Relaxed surfaces of TiGeSi (Cmcm)

Miller indices refer to the conventional cell with roughly a = 3.6 Å, b = 14.0 Å, c = 3.6 Å. A slab's termination, or an adsorbate's site, needn't be the most stable one. Unless it was free, the lattice is the bulk crystal's, which may come from another functional.

A (010) slab with Cl added as an adsorbate (ClGe16Si16Ti16), relaxed in r2SCAN with the first 24 atoms held:
49
Lattice="0 7.2172 0 -7.1507 -3.6086 0 0 0 26.9984" pbc="T T F"
Ge -3.575 -0.902 6.173
Ge -3.575 2.706 6.173
Ge 0 2.706 6.173
Ge 0 6.315 6.173
Ti -5.363 -2.706 6.761
Ti -5.363 0.902 6.761
Ti -1.788 0.902 6.761
Ti -1.788 4.511 6.761
Si -5.363 -0.902 8.731
Si -1.788 -0.902 8.731
Si -3.575 0.902 8.729
Si 0 0.902 8.729
Si -5.363 2.706 8.731
Si -1.788 2.706 8.731
Si -3.575 4.511 8.729
Si 0 4.511 8.729
Ti -3.575 -0.902 10.732
Ti -3.575 2.706 10.732
Ti 0 2.706 10.732
Ti 0 6.315 10.732
Ge -5.363 -2.706 11.354
Ge -5.363 0.902 11.354
Ge -1.788 0.902 11.354
Ge -1.788 4.511 11.354
Ge -5.363 -0.9 13.149
Ge -5.363 2.704 13.149
Ge -1.788 2.709 13.149
Ge -1.788 6.313 13.149
Ti -3.569 0.902 13.756
Ti 0 0.902 13.751
Ti -3.582 4.511 13.756
Ti 0 4.511 13.762
Si -5.366 -2.706 15.771
Si -3.575 -0.902 15.77
Si -5.358 0.902 15.765
Si -1.785 0.902 15.771
Si -3.575 2.706 15.77
Si 0 2.707 15.782
Si -1.793 4.511 15.765
Si 0 6.314 15.782
Ti -5.364 -0.896 17.735
Ti -5.364 2.701 17.735
Ti -1.787 2.712 17.735
Ti -1.787 6.309 17.735
Ge -3.56 0.902 18.287
Ge -3.591 4.511 18.287
Ge 0 4.511 18.313
Ge 0 0.902 18.66
Cl 0 0.902 20.889

A (010) slab with Cl added as an adsorbate (ClGe16Si16Ti16), relaxed in r2SCAN with the first 24 atoms held:
49
Lattice="0 7.2172 0 -7.1507 -3.6086 0 0 0 26.9984" pbc="T T F"
Ge -3.575 -0.902 6.173
Ge -3.575 2.706 6.173
Ge 0 2.706 6.173
Ge 0 6.315 6.173
Ti -5.363 -2.706 6.761
Ti -5.363 0.902 6.761
Ti -1.788 0.902 6.761
Ti -1.788 4.511 6.761
Si -5.363 -0.902 8.731
Si -1.788 -0.902 8.731
Si -3.575 0.902 8.729
Si 0 0.902 8.729
Si -5.363 2.706 8.731
Si -1.788 2.706 8.731
Si -3.575 4.511 8.729
Si 0 4.511 8.729
Ti -3.575 -0.902 10.732
Ti -3.575 2.706 10.732
Ti 0 2.706 10.732
Ti 0 6.315 10.732
Ge -5.363 -2.706 11.354
Ge -5.363 0.902 11.354
Ge -1.788 0.902 11.354
Ge -1.788 4.511 11.354
Ge -5.365 -0.902 13.147
Ge -1.789 -0.902 13.138
Ge -5.363 2.707 13.147
Ge -1.789 2.707 13.152
Ti -3.574 0.9 13.764
Ti -0.004 0.9 13.764
Ti -3.574 4.514 13.764
Ti -0.004 4.514 13.764
Si -5.364 -2.706 15.764
Si -7.146 -0.901 15.778
Si -3.568 -0.902 15.778
Si -5.364 0.903 15.763
Si -1.789 0.903 15.779
Si -3.583 2.707 15.778
Si -1.789 4.511 15.779
Si -0.01 6.316 15.778
Ti -5.354 -0.902 17.724
Ti -5.376 2.707 17.725
Ti -1.79 2.707 17.731
Ti -1.789 -0.902 17.876
Ge -7.133 -2.694 18.283
Ge -7.133 0.891 18.283
Ge -3.597 0.914 18.283
Ge -3.597 4.5 18.283
Cl -1.79 -0.903 20.327
